Relaxed structures: Fm-3m Al(111) on Pmmn Cu3Sn(100)

4 cells of Al(111) on 1 of Cu3Sn(100), with [1-21] along [001]; the film is strained by −2.4% and −2.9% in the plane and +2.2% along its normal. The learned potential PET-MAD placed the film on the substrate, for up to three pairs of terminations. DFT then relaxed up to 6 Å on each side of the interface, with the rest of the substrate held and the rest of the film rigid, and the same atoms of each slab alone.

The interface (Al24Cu18Sn6), relaxed in r2SCAN+rVV10:
48
Lattice="4.7566 0 0 0 5.4595 0 0 0 38.4" pbc="T T F"
Sn 3.991 2.734 6.787
Cu 3.821 0.003 7.125
Cu 1.628 1.413 7.123
Cu 1.627 4.05 7.124
Sn 0.779 0.002 9.188
Cu 3.153 1.422 9.178
Cu 0.868 2.732 9.194
Cu 3.155 4.039 9.177
Cu 3.798 0 11.294
Cu 1.64 1.387 11.31
Sn 4.007 2.73 11.349
Cu 1.639 4.073 11.309
Cu 3.112 1.341 13.449
Cu 3.113 4.116 13.449
Cu 0.948 2.729 13.451
Sn 0.744 5.458 13.455
Cu 1.655 1.437 15.579
Sn 4.013 2.727 15.609
Cu 1.655 4.018 15.578
Cu 3.73 5.457 15.596
Sn 0.763 5.455 17.574
Cu 3.124 1.401 17.843
Cu 3.123 4.051 17.844
Cu 0.855 2.725 17.862
Al 3.965 2.725 19.889
Al 1.579 1.373 19.993
Al 1.579 4.076 19.993
Al 3.911 5.455 19.979
Al 4.738 1.366 22.331
Al 2.372 2.724 22.329
Al 4.738 4.083 22.331
Al 2.363 5.454 22.349
Al 3.184 1.359 24.695
Al 0.805 2.724 24.695
Al 3.184 4.089 24.695
Al 0.805 5.454 24.695
Al 1.598 1.359 27.042
Al 3.977 2.724 27.042
Al 1.598 4.089 27.042
Al 3.977 5.454 27.042
Al 0.012 1.354 29.391
Al 2.39 2.719 29.391
Al 0.012 4.084 29.391
Al 2.39 5.448 29.391
Al 3.185 1.35 31.758
Al 0.806 2.715 31.758
Al 3.185 4.08 31.758
Al 0.806 5.445 31.758

The strained slab of Fm-3m Al(111) alone (Al24), relaxed in r2SCAN+rVV10:
24
Lattice="4.7566 0 0 0 5.4595 0 0 0 25.6" pbc="T T F"
Al 1.568 1.348 6.916
Al 3.948 2.714 6.914
Al 1.568 4.079 6.916
Al 3.947 5.443 6.915
Al 4.743 1.356 9.274
Al 2.365 2.721 9.274
Al 4.743 4.085 9.274
Al 2.364 5.451 9.275
Al 3.156 1.36 11.624
Al 0.777 2.725 11.624
Al 3.156 4.09 11.624
Al 0.777 5.455 11.624
Al 1.57 1.36 13.971
Al 3.949 2.725 13.971
Al 1.57 4.09 13.971
Al 3.949 5.455 13.971
Al 4.74 1.355 16.32
Al 2.362 2.719 16.32
Al 4.74 4.084 16.32
Al 2.362 5.449 16.32
Al 3.157 1.351 18.686
Al 0.778 2.716 18.686
Al 3.157 4.08 18.686
Al 0.778 5.445 18.686
